Relaxed structures from a DFT study of the Zr vacancy on Si-terminated C49 ZrSi2(021)

They can include metastable forms and reference structures, such as a clean host or a free molecule. Learned potentials proposed many of the starting structures, and made any amorphous part.

A slab (Si60Zr29), relaxed in r2SCAN with the first 30 atoms held:
89
Lattice="9.2195 8.288 0 -9.2195 8.288 0 0 0 24" pbc="T T F"
Si -1.844 3.771 6.5
Si 1.844 3.771 6.5
Si -3.688 12.059 6.5
Si 0 12.059 6.5
Si 3.688 12.059 6.5
Si -7.376 8.607 6.841
Si -3.688 8.607 6.841
Si 0 8.607 6.841
Si 3.688 8.607 6.841
Si 7.376 8.607 6.841
Zr -3.688 5.872 7.536
Zr 0 5.872 7.536
Zr 3.688 5.872 7.536
Zr -1.844 14.16 7.536
Zr 1.844 14.16 7.536
Zr 0 2.237 7.787
Zr -5.532 10.525 7.787
Zr -1.844 10.525 7.787
Zr 1.844 10.525 7.787
Zr 5.532 10.525 7.787
Si -5.532 7.79 8.482
Si -1.844 7.79 8.482
Si 1.844 7.79 8.482
Si 5.532 7.79 8.482
Si 0 16.078 8.482
Si -1.844 4.338 8.824
Si 1.844 4.338 8.824
Si -3.688 12.626 8.824
Si 0 12.626 8.824
Si 3.688 12.626 8.824
Si -1.867 2.141 9.81
Si 1.828 2.132 9.796
Si -3.688 10.422 9.794
Si 0.016 10.42 9.795
Si 3.711 10.429 9.81
Si -7.386 6.981 10.137
Si -3.688 6.982 10.14
Si 0.01 6.981 10.137
Si 3.68 6.985 10.159
Si 7.383 6.985 10.159
Zr 0.004 4.244 10.818
Zr 3.687 4.223 10.801
Zr -3.688 4.258 10.835
Zr -1.843 12.511 10.801
Zr 1.841 12.532 10.817
Zr -0.039 0.615 11.145
Zr -5.541 8.9 11.125
Zr -1.835 8.9 11.125
Zr 1.882 8.903 11.146
Zr 5.532 8.922 11.224
Si 5.532 6.141 11.599
Si -5.539 6.184 11.764
Si -1.837 6.184 11.764
Si 1.847 6.18 11.755
Si -0.003 14.468 11.754
Si 1.851 2.744 12.128
Si -3.688 10.998 12.142
Si -0.007 11.033 12.127
Si -1.833 2.754 12.16
Si 3.677 11.042 12.16
Si -3.688 8.843 13.11
Si -7.4 8.888 13.114
Si 0.024 8.889 13.114
Si 3.625 9.019 13.377
Si 7.438 9.019 13.376
Si 3.564 5.169 13.469
Si -3.688 5.431 13.479
Si 0.019 5.353 13.474
Si -1.719 13.457 13.468
Si 1.825 13.642 13.473
Si 5.532 6.44 13.968
Zr 0.057 2.647 14.127
Zr 1.787 10.935 14.127
Zr 5.532 11.083 14.103
Zr -5.55 10.789 14.16
Zr -1.826 10.789 14.159
Zr 1.792 7.265 14.319
Zr 0.052 15.553 14.319
Zr -5.564 7.335 14.364
Zr -1.812 7.335 14.364
Si 5.531 8.567 14.774
Si -1.83 4.669 14.957
Si 3.673 12.957 14.957
Si 1.815 4.64 15.053
Si -3.687 12.692 15.108
Si 0.03 12.928 15.053
Si -7.47 9.101 15.435
Si -3.688 9.089 15.422
Si 0.094 9.101 15.435

A slab (Si60Zr29), relaxed in r2SCAN with the first 30 atoms held:
89
Lattice="9.2195 8.288 0 -9.2195 8.288 0 0 0 24" pbc="T T F"
Si -1.844 3.771 6.5
Si 1.844 3.771 6.5
Si -3.688 12.059 6.5
Si 0 12.059 6.5
Si 3.688 12.059 6.5
Si -7.376 8.607 6.841
Si -3.688 8.607 6.841
Si 0 8.607 6.841
Si 3.688 8.607 6.841
Si 7.376 8.607 6.841
Zr -3.688 5.872 7.536
Zr 0 5.872 7.536
Zr 3.688 5.872 7.536
Zr -1.844 14.16 7.536
Zr 1.844 14.16 7.536
Zr 0 2.237 7.787
Zr -5.532 10.525 7.787
Zr -1.844 10.525 7.787
Zr 1.844 10.525 7.787
Zr 5.532 10.525 7.787
Si -5.532 7.79 8.482
Si -1.844 7.79 8.482
Si 1.844 7.79 8.482
Si 5.532 7.79 8.482
Si 0 16.078 8.482
Si -1.844 4.338 8.824
Si 1.844 4.338 8.824
Si -3.688 12.626 8.824
Si 0 12.626 8.824
Si 3.688 12.626 8.824
Si 1.845 2.149 9.801
Si -1.844 2.152 9.82
Si -3.683 10.422 9.799
Si -0.009 10.434 9.794
Si 3.684 10.428 9.812
Si -3.693 6.975 10.141
Si -0.017 6.99 10.14
Si 3.702 6.993 10.113
Si 7.398 6.98 10.139
Si -7.373 6.96 10.152
Zr -3.69 4.241 10.813
Zr 0.011 4.269 10.84
Zr 3.677 4.271 10.812
Zr -1.84 12.528 10.825
Zr 1.847 12.505 10.839
Zr 0.005 0.618 11.138
Zr -5.535 8.906 11.134
Zr 1.822 8.913 11.121
Zr -1.829 8.908 11.15
Zr 5.525 8.902 11.155
Si 1.84 6.23 11.744
Si 5.566 6.194 11.723
Si -5.539 6.165 11.768
Si -1.869 6.191 11.75
Si 0.014 14.455 11.774
Si 1.844 2.733 12.145
Si -0.009 10.942 12.146
Si -3.7 11.039 12.133
Si -1.843 2.768 12.17
Si 3.705 10.967 12.163
Si -7.371 8.89 13.147
Si -3.704 8.899 13.121
Si 7.406 8.906 13.144
Si 3.562 8.746 13.153
Si 0.051 8.87 13.335
Si 3.793 5.313 13.368
Si -3.692 5.303 13.489
Si -0.015 5.425 13.471
Si -1.803 13.598 13.512
Si 1.859 13.594 13.501
Zr -1.863 10.87 14.118
Zr 1.861 10.863 14.122
Zr 0.003 2.599 14.193
Zr 5.525 10.803 14.183
Zr -5.518 10.883 14.169
Zr -1.923 7.276 14.318
Zr 5.61 7.297 14.318
Zr -5.525 7.295 14.356
Zr 0.025 15.574 14.369
Si 1.903 4.785 14.829
Si -3.684 12.891 14.937
Si -1.825 4.636 14.95
Si 0.018 12.858 14.977
Si 3.704 12.895 14.979
Si 3.233 6.637 15.356
Si -3.638 9.111 15.433
Si 3.526 9.009 15.476
Si -7.365 9.119 15.457
Si 7.422 9.117 15.456

A slab (Si60Zr29), relaxed in r2SCAN with the first 30 atoms held:
89
Lattice="9.2195 8.288 0 -9.2195 8.288 0 0 0 24" pbc="T T F"
Si -1.844 3.771 6.5
Si 1.844 3.771 6.5
Si -3.688 12.059 6.5
Si 0 12.059 6.5
Si 3.688 12.059 6.5
Si -7.376 8.607 6.841
Si -3.688 8.607 6.841
Si 0 8.607 6.841
Si 3.688 8.607 6.841
Si 7.376 8.607 6.841
Zr -3.688 5.872 7.536
Zr 0 5.872 7.536
Zr 3.688 5.872 7.536
Zr -1.844 14.16 7.536
Zr 1.844 14.16 7.536
Zr 0 2.237 7.787
Zr -5.532 10.525 7.787
Zr -1.844 10.525 7.787
Zr 1.844 10.525 7.787
Zr 5.532 10.525 7.787
Si -5.532 7.79 8.482
Si -1.844 7.79 8.482
Si 1.844 7.79 8.482
Si 5.532 7.79 8.482
Si 0 16.078 8.482
Si -1.844 4.338 8.824
Si 1.844 4.338 8.824
Si -3.688 12.626 8.824
Si 0 12.626 8.824
Si 3.688 12.626 8.824
Si 1.844 2.146 9.808
Si -1.848 2.152 9.811
Si -3.689 10.43 9.804
Si 0.007 10.421 9.8
Si 3.679 10.437 9.792
Si -7.371 6.974 10.143
Si 0.005 6.975 10.144
Si 7.379 6.985 10.146
Si -3.687 6.966 10.151
Si 3.686 6.996 10.166
Zr -3.697 4.237 10.83
Zr 0.012 4.246 10.813
Zr 3.705 4.261 10.835
Zr -1.846 12.527 10.809
Zr 1.838 12.531 10.821
Zr -0.018 0.613 11.144
Zr -5.539 8.894 11.137
Zr -1.843 8.893 11.13
Zr 5.51 8.95 11.119
Zr 1.87 8.906 11.151
Si 5.558 6.197 11.735
Si -5.539 6.166 11.779
Si -1.847 6.166 11.77
Si 1.839 6.183 11.761
Si 0 14.465 11.753
Si 1.86 2.745 12.15
Si -0.008 11.018 12.135
Si 3.665 10.978 12.138
Si -1.829 2.795 12.162
Si -3.682 10.998 12.154
Si -3.688 8.842 13.128
Si -7.388 8.867 13.127
Si 0.009 8.867 13.117
Si 7.345 8.947 13.137
Si 3.727 8.936 13.342
Si -3.69 5.327 13.506
Si 0.022 5.315 13.487
Si 3.69 5.279 13.5
Si -1.726 13.44 13.458
Si 1.837 13.607 13.496
Zr 0.031 2.584 14.136
Zr 1.817 10.881 14.123
Zr 5.535 10.877 14.107
Si 5.776 6.709 14.169
Zr -5.53 10.832 14.176
Zr -1.822 10.782 14.177
Zr 1.805 7.264 14.313
Zr -5.541 7.291 14.381
Zr -1.821 7.279 14.362
Zr -0.043 15.57 14.362
Si -1.832 4.581 14.955
Si 1.853 4.619 14.99
Si -3.626 12.803 15.038
Si 0.048 12.907 15.029
Si 3.683 12.864 14.956
Si 6.803 8.556 15.358
Si -7.438 9.074 15.438
Si -3.682 9.071 15.438
Si 0.084 9.075 15.435

A slab (Si60Zr29), relaxed in r2SCAN with the first 30 atoms held:
89
Lattice="9.2195 8.288 0 -9.2195 8.288 0 0 0 24" pbc="T T F"
Si -1.844 3.771 6.5
Si 1.844 3.771 6.5
Si -3.688 12.059 6.5
Si 0 12.059 6.5
Si 3.688 12.059 6.5
Si -7.376 8.607 6.841
Si -3.688 8.607 6.841
Si 0 8.607 6.841
Si 3.688 8.607 6.841
Si 7.376 8.607 6.841
Zr -3.688 5.872 7.536
Zr 0 5.872 7.536
Zr 3.688 5.872 7.536
Zr -1.844 14.16 7.536
Zr 1.844 14.16 7.536
Zr 0 2.237 7.787
Zr -5.532 10.525 7.787
Zr -1.844 10.525 7.787
Zr 1.844 10.525 7.787
Zr 5.532 10.525 7.787
Si -5.532 7.79 8.482
Si -1.844 7.79 8.482
Si 1.844 7.79 8.482
Si 5.532 7.79 8.482
Si 0 16.078 8.482
Si -1.844 4.338 8.824
Si 1.844 4.338 8.824
Si -3.688 12.626 8.824
Si 0 12.626 8.824
Si 3.688 12.626 8.824
Si 1.844 2.139 9.795
Si -1.847 2.153 9.806
Si -3.695 10.446 9.822
Si -0.008 10.4 9.766
Si 3.688 10.427 9.798
Si -7.351 6.991 10.121
Si -3.68 6.986 10.14
Si -0.002 6.973 10.149
Si 3.659 6.984 10.117
Si 7.372 6.986 10.126
Zr -0.006 4.25 10.812
Zr 3.691 4.236 10.82
Zr -3.683 4.253 10.811
Zr 1.852 12.528 10.818
Zr -1.825 12.537 10.853
Zr 0.001 0.614 11.119
Zr -5.529 8.914 11.13
Zr -1.848 8.903 11.139
Zr 1.841 8.9 11.131
Zr 5.529 8.895 11.121
Si -5.533 6.184 11.775
Si -1.845 6.176 11.779
Si 1.858 6.157 11.793
Si 5.507 6.165 11.767
Si 0.003 14.47 11.796
Si 1.818 2.746 12.134
Si 0.014 10.926 12.101
Si 3.714 11.035 12.136
Si -1.848 2.764 12.153
Si -3.656 11.031 12.176
Si -7.385 8.874 13.102
Si 3.681 8.88 13.111
Si 7.374 8.887 13.114
Si -0.004 8.859 13.208
Si -3.663 8.97 13.232
Si -1.878 13.889 13.34
Si 1.92 13.663 13.404
Si -3.693 5.325 13.503
Si -0.005 5.318 13.507
Si 3.678 5.345 13.471
Zr -5.649 10.861 14.133
Zr 1.92 10.888 14.125
Si -0.814 11.956 14.085
Zr -0.012 2.568 14.16
Zr 5.535 10.855 14.168
Zr -5.527 7.311 14.337
Zr 1.85 7.284 14.348
Zr 5.501 7.356 14.322
Zr 0.011 15.633 14.325
Zr -1.858 7.285 14.351
Si -1.85 4.633 14.995
Si 1.862 4.633 14.972
Si 3.662 12.953 14.993
Si -1.844 10.065 15.062
Si -7.407 9.095 15.415
Si 3.692 9.107 15.426
Si 7.373 9.087 15.434
Si -3.879 9.15 15.613
Si 0.2 9.066 15.589

A slab (Si60Zr29), relaxed in r2SCAN with the first 30 atoms held:
89
Lattice="9.2195 8.288 0 -9.2195 8.288 0 0 0 24" pbc="T T F"
Si -1.844 3.771 6.5
Si 1.844 3.771 6.5
Si -3.688 12.059 6.5
Si 0 12.059 6.5
Si 3.688 12.059 6.5
Si -7.376 8.607 6.841
Si -3.688 8.607 6.841
Si 0 8.607 6.841
Si 3.688 8.607 6.841
Si 7.376 8.607 6.841
Zr -3.688 5.872 7.536
Zr 0 5.872 7.536
Zr 3.688 5.872 7.536
Zr -1.844 14.16 7.536
Zr 1.844 14.16 7.536
Zr 0 2.237 7.787
Zr -5.532 10.525 7.787
Zr -1.844 10.525 7.787
Zr 1.844 10.525 7.787
Zr 5.532 10.525 7.787
Si -5.532 7.79 8.482
Si -1.844 7.79 8.482
Si 1.844 7.79 8.482
Si 5.532 7.79 8.482
Si 0 16.078 8.482
Si -1.844 4.338 8.824
Si 1.844 4.338 8.824
Si -3.688 12.626 8.824
Si 0 12.626 8.824
Si 3.688 12.626 8.824
Si -1.855 2.139 9.804
Si 1.844 2.152 9.822
Si -3.676 10.427 9.807
Si -0.005 10.441 9.79
Si 3.7 10.45 9.796
Si -7.364 6.977 10.15
Si -3.694 6.985 10.143
Si -0.013 6.981 10.117
Si 3.698 6.975 10.123
Si 7.396 6.985 10.127
Zr -0.003 4.241 10.809
Zr 3.686 4.23 10.823
Zr -3.695 4.254 10.821
Zr -1.829 12.543 10.82
Zr 1.847 12.523 10.828
Zr 1.852 8.92 11.049
Zr -0.008 0.617 11.148
Zr -1.818 8.899 11.146
Zr 5.508 8.891 11.135
Zr -5.524 8.908 11.151
Si -5.528 6.178 11.791
Si -1.839 6.17 11.777
Si 5.516 6.16 11.791
Si 0.013 14.47 11.771
Si 1.798 6.228 11.895
Si -1.87 2.729 12.147
Si 0.02 10.947 12.125
Si 3.703 10.973 12.137
Si 1.836 2.764 12.195
Si -3.661 11.037 12.165
Si 0.183 8.71 13.12
Si 3.56 8.758 13.131
Si 7.321 8.832 13.125
Si -3.657 8.868 13.131
Si -7.382 8.887 13.153
Si 3.681 5.379 13.28
Si -0.102 5.332 13.353
Si -3.648 5.329 13.525
Si -1.783 13.641 13.451
Si 1.856 13.625 13.511
Zr -1.756 10.812 14.137
Zr 1.862 10.847 14.114
Zr 5.51 10.848 14.142
Zr -0.1 2.529 14.158
Zr -5.469 10.858 14.182
Zr -5.527 7.327 14.392
Zr -1.786 7.326 14.423
Zr 5.452 7.274 14.427
Zr 0.006 15.603 14.385
Si -3.471 12.729 14.933
Si -1.764 4.645 15.009
Si -0.016 12.918 14.986
Si 3.71 12.931 14.972
Si 0.264 8.912 15.402
Si 3.465 8.968 15.414
Si -3.633 9.112 15.437
Si 7.312 9.076 15.428
Si -7.385 9.226 15.456
Si 3.672 5.181 15.6

A slab (Si60Zr29), relaxed in r2SCAN with the first 30 atoms held:
89
Lattice="9.2195 8.288 0 -9.2195 8.288 0 0 0 24" pbc="T T F"
Si -1.844 3.771 6.5
Si 1.844 3.771 6.5
Si -3.688 12.059 6.5
Si 0 12.059 6.5
Si 3.688 12.059 6.5
Si -7.376 8.607 6.841
Si -3.688 8.607 6.841
Si 0 8.607 6.841
Si 3.688 8.607 6.841
Si 7.376 8.607 6.841
Zr -3.688 5.872 7.536
Zr 0 5.872 7.536
Zr 3.688 5.872 7.536
Zr -1.844 14.16 7.536
Zr 1.844 14.16 7.536
Zr 0 2.237 7.787
Zr -5.532 10.525 7.787
Zr -1.844 10.525 7.787
Zr 1.844 10.525 7.787
Zr 5.532 10.525 7.787
Si -5.532 7.79 8.482
Si -1.844 7.79 8.482
Si 1.844 7.79 8.482
Si 5.532 7.79 8.482
Si 0 16.078 8.482
Si -1.844 4.338 8.824
Si 1.844 4.338 8.824
Si -3.688 12.626 8.824
Si 0 12.626 8.824
Si 3.688 12.626 8.824
Si 1.834 2.138 9.8
Si -1.831 2.163 9.802
Si -3.688 10.394 9.756
Si 0.01 10.426 9.8
Si 3.675 10.451 9.802
Si -7.361 6.979 10.139
Si -3.688 6.961 10.147
Si -0.015 6.979 10.139
Si 3.657 6.973 10.13
Si 7.407 6.973 10.13
Zr -3.688 4.229 10.829
Zr -0.006 4.252 10.823
Zr 1.85 12.54 10.823
Zr 3.685 4.238 10.851
Zr -1.841 12.526 10.851
Zr -0.022 0.606 11.149
Zr -5.539 8.886 11.136
Zr -1.836 8.886 11.136
Zr 1.866 8.894 11.149
Zr 5.532 8.929 11.067
Si 5.531 6.308 11.668
Si -5.526 6.167 11.784
Si -1.85 6.167 11.784
Si 1.822 6.192 11.756
Si 0.022 14.48 11.756
Si -1.841 2.684 12.149
Si 1.804 2.726 12.145
Si -3.688 10.882 12.078
Si 0.04 11.014 12.145
Si 3.685 10.972 12.149
Si -3.688 8.817 13.149
Si 3.817 8.756 13.139
Si 7.247 8.756 13.14
Si -7.392 8.859 13.131
Si 0.017 8.859 13.131
Si -3.688 5.328 13.511
Si 0.003 5.311 13.518
Si 3.305 5.275 13.512
Si -3.687 12.935 13.489
Si -1.46 13.563 13.513
Si 1.842 13.599 13.518
Zr -5.577 10.832 14.111
Zr -1.798 10.832 14.112
Zr 5.532 10.839 14.124
Zr -0.037 2.548 14.162
Zr 1.882 10.836 14.162
Zr -5.538 7.302 14.387
Zr -1.838 7.302 14.387
Zr 1.843 7.338 14.451
Zr 0.002 15.626 14.451
Si -1.847 4.618 14.98
Si 3.691 12.906 14.98
Si 1.71 4.604 15.142
Si 0.136 12.891 15.143
Si 3.936 8.903 15.42
Si 7.128 8.903 15.42
Si -7.392 9.123 15.445
Si 0.017 9.123 15.445
Si -3.688 9.195 15.443

A slab (Si60Zr29), relaxed in r2SCAN with the first 30 atoms held:
89
Lattice="9.2195 8.288 0 -9.2195 8.288 0 0 0 24" pbc="T T F"
Si -1.844 3.771 6.5
Si 1.844 3.771 6.5
Si -3.688 12.059 6.5
Si 0 12.059 6.5
Si 3.688 12.059 6.5
Si -7.376 8.607 6.841
Si -3.688 8.607 6.841
Si 0 8.607 6.841
Si 3.688 8.607 6.841
Si 7.376 8.607 6.841
Zr -3.688 5.872 7.536
Zr 0 5.872 7.536
Zr 3.688 5.872 7.536
Zr -1.844 14.16 7.536
Zr 1.844 14.16 7.536
Zr 0 2.237 7.787
Zr -5.532 10.525 7.787
Zr -1.844 10.525 7.787
Zr 1.844 10.525 7.787
Zr 5.532 10.525 7.787
Si -5.532 7.79 8.482
Si -1.844 7.79 8.482
Si 1.844 7.79 8.482
Si 5.532 7.79 8.482
Si 0 16.078 8.482
Si -1.844 4.338 8.824
Si 1.844 4.338 8.824
Si -3.688 12.626 8.824
Si 0 12.626 8.824
Si 3.688 12.626 8.824
Si 1.854 2.158 9.819
Si -3.685 10.423 9.8
Si 0.001 10.428 9.805
Si 3.688 10.434 9.809
Si -1.857 2.188 9.858
Si -7.378 6.981 10.137
Si -3.707 6.984 10.128
Si -0.013 6.989 10.127
Si 3.699 6.977 10.137
Si 7.395 6.989 10.125
Zr -3.686 4.239 10.818
Zr 3.682 4.209 10.802
Zr 0.003 4.258 10.802
Zr -1.842 12.534 10.828
Zr 1.84 12.529 10.822
Zr -0.003 0.629 11.129
Zr -5.537 8.897 11.146
Zr -1.85 8.909 11.13
Zr 1.849 8.893 11.128
Zr 5.539 8.901 11.135
Si -5.544 6.169 11.763
Si -1.837 6.181 11.769
Si 1.836 6.162 11.772
Si 5.551 6.173 11.763
Si 0 14.478 11.772
Si 1.766 2.74 12.182
Si -3.688 11.018 12.155
Si 0.006 11.001 12.153
Si 3.694 11.024 12.154
Si -1.741 2.819 12.267
Si 0.02 8.823 13.128
Si -3.685 8.866 13.137
Si 3.681 8.861 13.139
Si 3.73 5.366 13.237
Si -7.417 8.938 13.174
Si 7.405 8.95 13.164
Si -3.761 5.355 13.44
Si -0.106 5.35 13.364
Si 1.827 13.623 13.496
Si -1.799 13.661 13.474
Zr -5.512 10.827 14.178
Zr -1.82 10.818 14.177
Zr 1.839 10.838 14.175
Zr 5.527 10.835 14.178
Zr 1.888 7.227 14.359
Zr -5.545 7.293 14.37
Zr -1.836 7.256 14.378
Zr 5.497 7.269 14.357
Zr -0.012 15.602 14.407
Si -2.008 4.607 14.942
Si -3.59 12.796 14.952
Si -0.009 12.905 14.986
Si 3.662 12.931 14.981
Si 0.044 9.038 15.442
Si -3.687 9.079 15.448
Si 3.678 9.108 15.451
Si 7.381 9.1 15.471
Si -7.383 9.16 15.478
Si 3.497 5.198 15.566

A slab (Si60Zr29), relaxed in r2SCAN with the first 30 atoms held:
89
Lattice="9.2195 8.288 0 -9.2195 8.288 0 0 0 24" pbc="T T F"
Si -1.844 3.771 6.5
Si 1.844 3.771 6.5
Si -3.688 12.059 6.5
Si 0 12.059 6.5
Si 3.688 12.059 6.5
Si -7.376 8.607 6.841
Si -3.688 8.607 6.841
Si 0 8.607 6.841
Si 3.688 8.607 6.841
Si 7.376 8.607 6.841
Zr -3.688 5.872 7.536
Zr 0 5.872 7.536
Zr 3.688 5.872 7.536
Zr -1.844 14.16 7.536
Zr 1.844 14.16 7.536
Zr 0 2.237 7.787
Zr -5.532 10.525 7.787
Zr -1.844 10.525 7.787
Zr 1.844 10.525 7.787
Zr 5.532 10.525 7.787
Si -5.532 7.79 8.482
Si -1.844 7.79 8.482
Si 1.844 7.79 8.482
Si 5.532 7.79 8.482
Si 0 16.078 8.482
Si -1.844 4.338 8.824
Si 1.844 4.338 8.824
Si -3.688 12.626 8.824
Si 0 12.626 8.824
Si 3.688 12.626 8.824
Si -1.841 2.148 9.8
Si 1.831 2.166 9.827
Si -0.002 10.43 9.809
Si 3.684 10.438 9.805
Si -3.674 10.453 9.835
Si -7.38 6.978 10.146
Si -3.688 6.979 10.145
Si -0.019 6.978 10.135
Si 3.691 6.981 10.14
Si 7.399 6.984 10.127
Zr -3.69 4.25 10.818
Zr 0.012 4.235 10.823
Zr 3.683 4.242 10.776
Zr -1.854 12.523 10.836
Zr 1.843 12.53 10.819
Zr 0.007 0.615 11.141
Zr -5.533 8.913 11.13
Zr -1.844 8.895 11.148
Zr 1.843 8.894 11.128
Zr 5.54 8.916 11.108
Si -5.528 6.179 11.783
Si -1.83 6.16 11.789
Si 1.836 6.162 11.767
Si 5.534 6.19 11.76
Si -0.004 14.458 11.773
Si -1.845 2.736 12.145
Si 1.92 2.749 12.193
Si 0.003 11.01 12.154
Si 3.686 11.032 12.152
Si -3.783 11.063 12.228
Si 0.031 8.84 13.134
Si 3.695 8.868 13.119
Si 7.357 8.859 13.111
Si 3.727 5.33 13.241
Si -7.351 8.942 13.174
Si -3.728 8.924 13.154
Si -0.059 5.359 13.444
Si -3.701 5.342 13.505
Si -1.822 13.623 13.517
Si 1.84 13.626 13.496
Zr -0.056 2.535 14.163
Zr -1.817 10.808 14.169
Zr 1.846 10.839 14.174
Zr 5.534 10.85 14.158
Zr 5.521 7.287 14.339
Zr 1.919 7.234 14.364
Zr -5.546 7.319 14.406
Zr -1.845 7.295 14.379
Zr 0 15.575 14.357
Si -3.777 12.624 14.817
Si -1.832 4.628 14.971
Si 0.004 12.907 14.979
Si 3.678 12.916 14.97
Si 0.038 9.034 15.445
Si 3.692 9.13 15.429
Si 7.378 9.069 15.419
Si -3.729 9.116 15.458
Si -7.385 9.174 15.481
Si 3.604 5.394 15.592

A slab (Si60Zr29), relaxed in r2SCAN with the first 30 atoms held:
89
Lattice="9.2195 8.288 0 -9.2195 8.288 0 0 0 24" pbc="T T F"
Si -1.844 3.771 6.5
Si 1.844 3.771 6.5
Si -3.688 12.059 6.5
Si 0 12.059 6.5
Si 3.688 12.059 6.5
Si -7.376 8.607 6.841
Si -3.688 8.607 6.841
Si 0 8.607 6.841
Si 3.688 8.607 6.841
Si 7.376 8.607 6.841
Zr -3.688 5.872 7.536
Zr 0 5.872 7.536
Zr 3.688 5.872 7.536
Zr -1.844 14.16 7.536
Zr 1.844 14.16 7.536
Zr 0 2.237 7.787
Zr -5.532 10.525 7.787
Zr -1.844 10.525 7.787
Zr 1.844 10.525 7.787
Zr 5.532 10.525 7.787
Si -5.532 7.79 8.482
Si -1.844 7.79 8.482
Si 1.844 7.79 8.482
Si 5.532 7.79 8.482
Si 0 16.078 8.482
Si -1.844 4.338 8.824
Si 1.844 4.338 8.824
Si -3.688 12.626 8.824
Si 0 12.626 8.824
Si 3.688 12.626 8.824
Si -1.844 2.144 9.807
Si 1.845 2.143 9.809
Si 3.687 10.431 9.809
Si -3.7 10.475 9.858
Si 0.012 10.475 9.859
Si -7.364 6.976 10.14
Si -3.685 6.977 10.143
Si -0.003 6.977 10.143
Si 3.677 6.976 10.14
Si 7.376 6.981 10.14
Zr -3.687 4.24 10.819
Zr -0.001 4.24 10.819
Zr 3.692 4.235 10.817
Zr -1.844 12.549 10.784
Zr 1.84 12.522 10.817
Zr 0.003 0.612 11.13
Zr -5.528 8.897 11.145
Zr -1.844 8.918 11.125
Zr 1.84 8.897 11.145
Zr 5.529 8.899 11.13
Si -5.519 6.171 11.758
Si -1.844 6.182 11.767
Si 1.831 6.171 11.758
Si 5.538 6.172 11.751
Si -0.006 14.46 11.751
Si -1.844 2.737 12.159
Si 1.85 2.739 12.157
Si 3.682 11.027 12.157
Si -3.582 11.116 12.264
Si -0.107 11.116 12.265
Si -7.383 8.865 13.135
Si 3.695 8.865 13.134
Si 7.376 8.861 13.126
Si -3.646 8.958 13.153
Si -0.042 8.957 13.153
Si 3.633 5.341 13.446
Si -1.844 13.527 13.437
Si 1.899 13.629 13.446
Si -3.681 5.329 13.493
Si -0.006 5.329 13.493
Zr -0.001 2.54 14.175
Zr -5.533 10.832 14.179
Zr 1.846 10.832 14.178
Zr 5.533 10.829 14.174
Zr 5.558 7.242 14.369
Zr -5.525 7.292 14.372
Zr -1.844 7.306 14.393
Zr 1.837 7.293 14.372
Zr -0.026 15.53 14.369
Si -3.807 12.872 14.914
Si 0.121 12.873 14.915
Si -1.844 4.613 14.972
Si 1.828 4.627 14.976
Si 3.704 12.915 14.976
Si -7.389 9.05 15.447
Si 3.702 9.05 15.447
Si 7.376 9.069 15.441
Si -3.638 9.114 15.457
Si -0.051 9.114 15.456

A slab (Si60Zr29), relaxed in r2SCAN with the first 30 atoms held:
89
Lattice="9.2195 8.288 0 -9.2195 8.288 0 0 0 24" pbc="T T F"
Si -1.844 3.771 6.5
Si 1.844 3.771 6.5
Si -3.688 12.059 6.5
Si 0 12.059 6.5
Si 3.688 12.059 6.5
Si -7.376 8.607 6.841
Si -3.688 8.607 6.841
Si 0 8.607 6.841
Si 3.688 8.607 6.841
Si 7.376 8.607 6.841
Zr -3.688 5.872 7.536
Zr 0 5.872 7.536
Zr 3.688 5.872 7.536
Zr -1.844 14.16 7.536
Zr 1.844 14.16 7.536
Zr 0 2.237 7.787
Zr -5.532 10.525 7.787
Zr -1.844 10.525 7.787
Zr 1.844 10.525 7.787
Zr 5.532 10.525 7.787
Si -5.532 7.79 8.482
Si -1.844 7.79 8.482
Si 1.844 7.79 8.482
Si 5.532 7.79 8.482
Si 0 16.078 8.482
Si -1.844 4.338 8.824
Si 1.844 4.338 8.824
Si -3.688 12.626 8.824
Si 0 12.626 8.824
Si 3.688 12.626 8.824
Si 1.842 2.078 9.706
Si -1.852 2.178 9.838
Si -3.682 10.442 9.828
Si -0.002 10.431 9.81
Si 3.692 10.44 9.808
Si -7.38 6.972 10.15
Si -3.701 6.986 10.134
Si -0.023 6.992 10.133
Si 3.696 6.988 10.136
Si 7.397 6.982 10.118
Zr 3.656 4.225 10.82
Zr -3.676 4.25 10.822
Zr 0.025 4.252 10.838
Zr -1.86 12.518 10.835
Zr 1.848 12.526 10.821
Zr -0.01 0.598 11.111
Zr -1.842 8.9 11.144
Zr 1.851 8.912 11.134
Zr 5.541 8.912 11.123
Zr -5.537 8.895 11.156
Si 5.567 6.194 11.749
Si -5.543 6.183 11.787
Si -1.834 6.179 11.785
Si 1.815 6.198 11.77
Si 0.001 14.454 11.768
Si 1.819 2.55 11.963
Si -1.755 2.758 12.21
Si -3.773 11.037 12.21
Si 0.009 11.02 12.155
Si 3.71 11.044 12.153
Si 0.023 8.851 13.137
Si 3.718 8.89 13.133
Si 7.386 8.926 13.135
Si 3.748 5.493 13.23
Si -3.715 8.916 13.154
Si -3.741 5.392 13.441
Si -7.441 9.036 13.375
Si -0.097 5.403 13.514
Si -1.849 13.62 13.52
Si 1.825 13.643 13.495
Zr -1.823 10.812 14.153
Zr 1.853 10.856 14.167
Zr 5.556 10.879 14.183
Zr 1.83 3.708 14.257
Zr -0.059 15.559 14.34
Zr -5.534 7.337 14.375
Zr -1.847 7.312 14.4
Zr 1.919 7.308 14.372
Zr 5.533 7.296 14.37
Si -3.808 12.581 14.784
Si -2.074 4.69 15.039
Si -0.001 12.898 14.977
Si 3.679 12.958 14.967
Si -3.723 9.133 15.447
Si 0.037 9.073 15.45
Si 3.728 9.173 15.443
Si 7.552 9.207 15.45
Si 0.876 1.364 15.484
Si 3.599 5.417 15.623
